Relaxed surfaces of PrOs2 (P63/mmc)

Miller indices refer to the conventional cell with roughly a = 5.3 Å, c = 9.2 Å. A slab's termination, or an adsorbate's site, needn't be the most stable one. Unless it was free, the lattice is the bulk crystal's, which may come from another functional.

A (0001) slab with N added as an adsorbate (1 N, 32 Os and 16 Pr atoms), relaxed in RPBE with the first 26 atoms held:
49
Lattice="5.4107 9.3715 0 -5.4107 9.3715 0 0 0 24.8036" pbc="T T F"
Os 0 9.367 7.083
Pr -2.705 11.061 7.051
Pr 2.705 11.061 7.051
Os 0 18.739 7.083
Pr 0 6.089 7.176
Pr 0 15.46 7.176
Os 0 1.773 8.758
Os -3.953 8.518 8.813
Os -1.458 8.518 8.813
Os 1.458 8.518 8.813
Os 3.953 8.518 8.813
Os 0 11.144 8.758
Os -1.408 3.882 8.858
Os 1.408 3.882 8.858
Os -2.705 6.25 8.886
Os 2.705 6.25 8.886
Os -1.408 13.253 8.858
Os 1.408 13.253 8.858
Pr 0 6.248 10.553
Pr -2.705 10.933 10.553
Pr 2.705 10.933 10.553
Pr 0 15.619 10.553
Os 0 0 11.152
Os -2.705 4.686 11.152
Os 2.705 4.686 11.152
Os 0 9.372 11.152
Pr 0.002 3.14 11.758
Pr -2.705 7.811 11.79
Pr 2.705 7.821 11.807
Pr -0.002 12.511 11.758
Os 1.318 5.476 13.438
Os 1.178 10.159 13.406
Os 4.233 10.159 13.406
Os -2.705 12.375 13.443
Os -1.318 14.847 13.438
Os -1.244 5.502 13.497
Os 0.003 7.747 13.467
Os -4.05 10.163 13.484
Os -1.361 10.163 13.484
Os 1.244 14.873 13.497
Os -0.003 17.118 13.467
Os 2.705 12.137 13.568
Pr -2.705 7.888 15.176
Os 2.705 13.944 15.184
Pr 0.182 3.089 15.291
Pr 2.705 7.952 15.266
Pr -0.182 12.46 15.291
Os 2.705 4.904 15.5
N 2.705 5.997 16.864

A (0001) slab with N added as an adsorbate (1 N, 32 Os and 16 Pr atoms), relaxed in RPBE with the first 26 atoms held:
49
Lattice="5.4107 9.3715 0 -5.4107 9.3715 0 0 0 24.8036" pbc="T T F"
Os 0 9.367 7.083
Pr -2.705 11.061 7.051
Pr 2.705 11.061 7.051
Os 0 18.739 7.083
Pr 0 6.089 7.176
Pr 0 15.46 7.176
Os 0 1.773 8.758
Os -3.953 8.518 8.813
Os -1.458 8.518 8.813
Os 1.458 8.518 8.813
Os 3.953 8.518 8.813
Os 0 11.144 8.758
Os -1.408 3.882 8.858
Os 1.408 3.882 8.858
Os -2.705 6.25 8.886
Os 2.705 6.25 8.886
Os -1.408 13.253 8.858
Os 1.408 13.253 8.858
Pr 0 6.248 10.553
Pr -2.705 10.933 10.553
Pr 2.705 10.933 10.553
Pr 0 15.619 10.553
Os 0 0 11.152
Os -2.705 4.686 11.152
Os 2.705 4.686 11.152
Os 0 9.372 11.152
Pr -0.011 3.141 11.754
Pr -2.717 7.825 11.783
Pr 2.695 7.82 11.778
Pr 0.004 12.507 11.782
Os 1.268 5.501 13.418
Os 1.245 10.156 13.433
Os 4.19 10.165 13.438
Os -1.329 14.871 13.434
Os -0.036 17.15 13.436
Os -1.266 5.562 13.505
Os -0.052 7.801 13.451
Os -4.085 10.223 13.464
Os -1.327 10.207 13.485
Os -2.712 12.391 13.457
Os 1.22 14.906 13.511
Os 2.7 12.198 13.567
Pr 2.642 7.898 15.151
Pr -2.792 7.981 15.158
Os 2.695 14.003 15.194
Pr 0.095 3.106 15.288
Os 2.735 4.751 15.436
Pr -0.102 12.423 15.398
N -1.882 13.44 16.848

A (0001) slab with N added as an adsorbate (1 N, 32 Os and 16 Pr atoms), relaxed in RPBE with the first 26 atoms held:
49
Lattice="5.4107 9.3715 0 -5.4107 9.3715 0 0 0 24.8036" pbc="T T F"
Os 0 9.367 7.083
Pr -2.705 11.061 7.051
Pr 2.705 11.061 7.051
Os 0 18.739 7.083
Pr 0 6.089 7.176
Pr 0 15.46 7.176
Os 0 1.773 8.758
Os -3.953 8.518 8.813
Os -1.458 8.518 8.813
Os 1.458 8.518 8.813
Os 3.953 8.518 8.813
Os 0 11.144 8.758
Os -1.408 3.882 8.858
Os 1.408 3.882 8.858
Os -2.705 6.25 8.886
Os 2.705 6.25 8.886
Os -1.408 13.253 8.858
Os 1.408 13.253 8.858
Pr 0 6.248 10.553
Pr -2.705 10.933 10.553
Pr 2.705 10.933 10.553
Pr 0 15.619 10.553
Os 0 0 11.152
Os -2.705 4.686 11.152
Os 2.705 4.686 11.152
Os 0 9.372 11.152
Pr 0 12.515 11.747
Pr 0 3.135 11.757
Pr -2.719 7.821 11.78
Pr 2.719 7.821 11.78
Os 0 7.838 13.444
Os -4.031 10.199 13.417
Os -1.309 10.181 13.432
Os 1.309 10.181 13.432
Os 4.031 10.199 13.417
Os -1.24 5.56 13.508
Os 1.24 5.56 13.508
Os -2.685 12.329 13.518
Os 2.685 12.329 13.518
Os -1.248 14.898 13.498
Os 1.248 14.898 13.498
Os 0 17.14 13.467
N 0 0.066 14.72
Os -2.687 4.684 15.235
Os 2.687 4.684 15.235
Pr -2.753 7.97 15.157
Pr 2.753 7.97 15.157
Pr 0 2.883 15.252
Pr 0 12.345 15.261

A (0001) slab with O added as an adsorbate (1 O, 32 Os and 16 Pr atoms), relaxed in RPBE with the first 26 atoms held:
49
Lattice="5.4107 9.3715 0 -5.4107 9.3715 0 0 0 24.8036" pbc="T T F"
Os 0 9.367 7.083
Pr -2.705 11.061 7.051
Pr 2.705 11.061 7.051
Os 0 18.739 7.083
Pr 0 6.089 7.176
Pr 0 15.46 7.176
Os 0 1.773 8.758
Os -3.953 8.518 8.813
Os -1.458 8.518 8.813
Os 1.458 8.518 8.813
Os 3.953 8.518 8.813
Os 0 11.144 8.758
Os -1.408 3.882 8.858
Os 1.408 3.882 8.858
Os -2.705 6.25 8.886
Os 2.705 6.25 8.886
Os -1.408 13.253 8.858
Os 1.408 13.253 8.858
Pr 0 6.248 10.553
Pr -2.705 10.933 10.553
Pr 2.705 10.933 10.553
Pr 0 15.619 10.553
Os 0 0 11.152
Os -2.705 4.686 11.152
Os 2.705 4.686 11.152
Os 0 9.372 11.152
Pr -0.012 12.511 11.748
Pr -0.013 3.135 11.787
Pr -2.704 7.823 11.782
Pr 2.712 7.81 11.776
Os 0.021 7.756 13.442
Os 1.169 10.14 13.416
Os -1.34 14.843 13.436
Os -1.29 5.51 13.494
Os 1.274 5.517 13.46
Os -4.158 10.184 13.475
Os -1.383 10.214 13.471
Os 4.098 10.156 13.457
Os -2.736 12.366 13.478
Os 1.197 14.932 13.508
Os 0.022 17.161 13.453
Os 2.668 12.199 13.558
Pr 2.751 7.883 15.147
Pr -2.654 7.963 15.159
Os 2.654 13.995 15.197
Pr -0.119 12.441 15.268
Pr 0.031 3.076 15.389
Os 2.609 4.706 15.407
O 1.75 4.03 16.896

A (0001) slab with O added as an adsorbate (1 O, 32 Os and 16 Pr atoms), relaxed in RPBE with the first 26 atoms held:
49
Lattice="5.4107 9.3715 0 -5.4107 9.3715 0 0 0 24.8036" pbc="T T F"
Os 0 9.367 7.083
Pr -2.705 11.061 7.051
Pr 2.705 11.061 7.051
Os 0 18.739 7.083
Pr 0 6.089 7.176
Pr 0 15.46 7.176
Os 0 1.773 8.758
Os -3.953 8.518 8.813
Os -1.458 8.518 8.813
Os 1.458 8.518 8.813
Os 3.953 8.518 8.813
Os 0 11.144 8.758
Os -1.408 3.882 8.858
Os 1.408 3.882 8.858
Os -2.705 6.25 8.886
Os 2.705 6.25 8.886
Os -1.408 13.253 8.858
Os 1.408 13.253 8.858
Pr 0 6.248 10.553
Pr -2.705 10.933 10.553
Pr 2.705 10.933 10.553
Pr 0 15.619 10.553
Os 0 0 11.152
Os -2.705 4.686 11.152
Os 2.705 4.686 11.152
Os 0 9.372 11.152
Pr 0.003 3.131 11.765
Pr -2.705 7.809 11.776
Pr 2.705 7.81 11.785
Pr -0.003 12.503 11.765
Os -1.325 5.483 13.439
Os 0.001 7.753 13.45
Os -4.182 10.143 13.436
Os -1.229 10.143 13.436
Os 1.325 14.855 13.439
Os -0.001 17.124 13.45
Os 1.242 5.523 13.52
Os 1.324 10.185 13.473
Os 4.087 10.185 13.473
Os 2.705 12.348 13.459
Os -1.242 14.894 13.52
Os -2.705 12.178 13.57
Pr -2.705 7.909 15.15
Pr 2.705 7.959 15.163
Os -2.705 13.968 15.205
Pr -0.121 3.053 15.309
Pr 0.121 12.424 15.309
Os -2.705 4.745 15.413
O 2.705 13.269 17.01

A (0001) slab (32 Os and 16 Pr atoms), relaxed in RPBE with the first 26 atoms held:
48
Lattice="5.4107 9.3715 0 -5.4107 9.3715 0 0 0 24.8036" pbc="T T F"
Os 0 9.367 7.083
Pr -2.705 11.061 7.051
Pr 2.705 11.061 7.051
Os 0 18.739 7.083
Pr 0 6.089 7.176
Pr 0 15.46 7.176
Os 0 1.773 8.758
Os -3.953 8.518 8.813
Os -1.458 8.518 8.813
Os 1.458 8.518 8.813
Os 3.953 8.518 8.813
Os 0 11.144 8.758
Os -1.408 3.882 8.858
Os 1.408 3.882 8.858
Os -2.705 6.25 8.886
Os 2.705 6.25 8.886
Os -1.408 13.253 8.858
Os 1.408 13.253 8.858
Pr 0 6.248 10.553
Pr -2.705 10.933 10.553
Pr 2.705 10.933 10.553
Pr 0 15.619 10.553
Os 0 0 11.152
Os -2.705 4.686 11.152
Os 2.705 4.686 11.152
Os 0 9.372 11.152
Pr -0.001 3.152 11.757
Pr -2.705 7.828 11.774
Pr 2.705 7.826 11.774
Pr -0.001 12.524 11.757
Os 0 7.833 13.421
Os -4.118 10.204 13.447
Os -1.299 10.205 13.448
Os 1.294 10.203 13.447
Os 4.111 10.203 13.448
Os 0 17.205 13.42
Os -1.249 5.56 13.501
Os 1.242 5.561 13.501
Os -2.707 12.313 13.545
Os 2.703 12.313 13.546
Os -1.247 14.93 13.5
Os 1.243 14.933 13.502
Pr -2.706 8.004 15.135
Pr 2.705 7.999 15.134
Os -2.707 4.713 15.232
Os 2.703 4.714 15.23
Pr -0.004 3.018 15.259
Pr -0.001 12.389 15.259
